Relaxed structures from a DFT study of the aqueous cleavage of the Si-C bond of Si(OH)2F-CH2SiH3 (a cluster model of SiC or SiCO) by HF; 3 further explicit waters

They can include metastable forms and fragments. Learned potentials proposed many of the starting structures.

The reactants' complex (1 C, 2 F, 14 H, 5 O and 2 Si atoms, singlet), relaxed in B3LYP-D4 in a continuum of water:
24
pbc="F F F"
O -0.322 -0.85 2.095
Si -1.034 0.201 1.074
O -0.966 -0.299 -0.482
F -2.584 0.165 1.551
C -0.434 1.936 1.165
Si -1.19 3.189 -0.012
F 2.201 -1.505 1.561
O -0.528 -2.929 -0.98
O 1.356 0.335 -1.925
O 2.054 -1.991 -0.754
H 0.626 -1.09 1.954
H -0.908 -1.271 -0.676
H 0.657 1.922 0.988
H -0.582 2.298 2.198
H -2.667 3.237 0.146
H -0.88 2.841 -1.421
H -0.648 4.544 0.265
H 0.479 0.289 -1.485
H -0.835 -3.296 -1.825
H -0.84 -3.55 -0.301
H 1.78 1.125 -1.557
H 1.188 -2.453 -0.868
H 1.923 -1.118 -1.219
H 2.155 -1.729 0.509

The products' complex (1 C, 2 F, 14 H, 5 O and 2 Si atoms, singlet), relaxed in B3LYP-D4 in a continuum of water:
24
pbc="F F F"
O 0.077 -2.11 -0.037
Si -1.475 -1.726 -0.167
O -1.876 -0.251 -0.635
F -2.084 -2.737 -1.248
C 1.451 1.121 -1.292
Si 0.67 0.595 -2.907
F -2.233 -2.091 1.206
O -1.555 1.806 0.927
O 1.716 -0.814 1.616
O -0.356 0.479 2.96
H 2.303 -0.197 1.148
H -1.766 0.56 -0.042
H 1.727 2.187 -1.329
H 0.754 0.973 -0.455
H -0.567 1.37 -3.189
H 0.324 -0.85 -2.91
H 1.611 0.829 -4.037
H -0.945 -0.224 3.275
H 2.364 0.535 -1.096
H -1.141 1.38 1.724
H 0.703 -1.626 0.568
H 2.303 -1.377 2.148
H -2.403 2.161 1.237
H 0.396 0.007 2.535

An intermediate (1 C, 2 F, 14 H, 5 O and 2 Si atoms, singlet), relaxed in B3LYP-D4 in a continuum of water:
24
pbc="F F F"
O 1.197 -0.309 -1.697
Si 0.494 -0.895 -0.274
O -1.184 -0.61 -0.084
F 0.749 0.683 0.424
C 1.478 -1.728 1.081
Si 0.469 -2.168 2.591
F 0.124 -2.405 -1.053
O -0.29 1.689 -2.865
O -2.006 1.659 -0.962
O -0.744 2.876 0.92
H 1.257 -0.985 -2.388
H -1.728 -1.347 -0.402
H 2.293 -1.068 1.418
H 1.927 -2.662 0.706
H 1.305 -2.842 3.622
H -0.123 -0.957 3.219
H -0.646 -3.091 2.248
H 0.215 2.514 -2.93
H -1.382 1.762 -1.777
H 0.339 1.02 -2.489
H -1.777 0.724 -0.601
H -1.618 2.281 -0.249
H -0.066 2.165 0.866
H -0.284 3.695 0.678

An intermediate (1 C, 2 F, 14 H, 5 O and 2 Si atoms, singlet), relaxed in B3LYP-D4 in a continuum of water:
24
pbc="F F F"
O 0.619 0.738 -0.076
Si -1.218 0.289 0.236
O -0.724 -0.39 1.684
F -2.865 0.054 0.582
C -1.25 -0.634 -1.378
Si -1.621 0.426 -2.877
F -1.433 1.918 0.247
O 1.384 -2.135 2.017
O 1.751 2.3 1.745
O 2.327 -1.24 -0.365
H 1.267 -0.018 -0.239
H -1.458 -0.717 2.227
H -0.285 -1.132 -1.565
H -2.027 -1.415 -1.33
H -1.675 -0.406 -4.108
H -0.577 1.465 -3.073
H -2.931 1.113 -2.733
H 1.41 2.09 2.629
H 0.638 -1.491 1.972
H 1.927 -1.844 2.766
H 1.544 3.24 1.618
H 1.039 1.342 0.604
H 2.087 -1.694 0.483
H 2.074 -1.858 -1.069
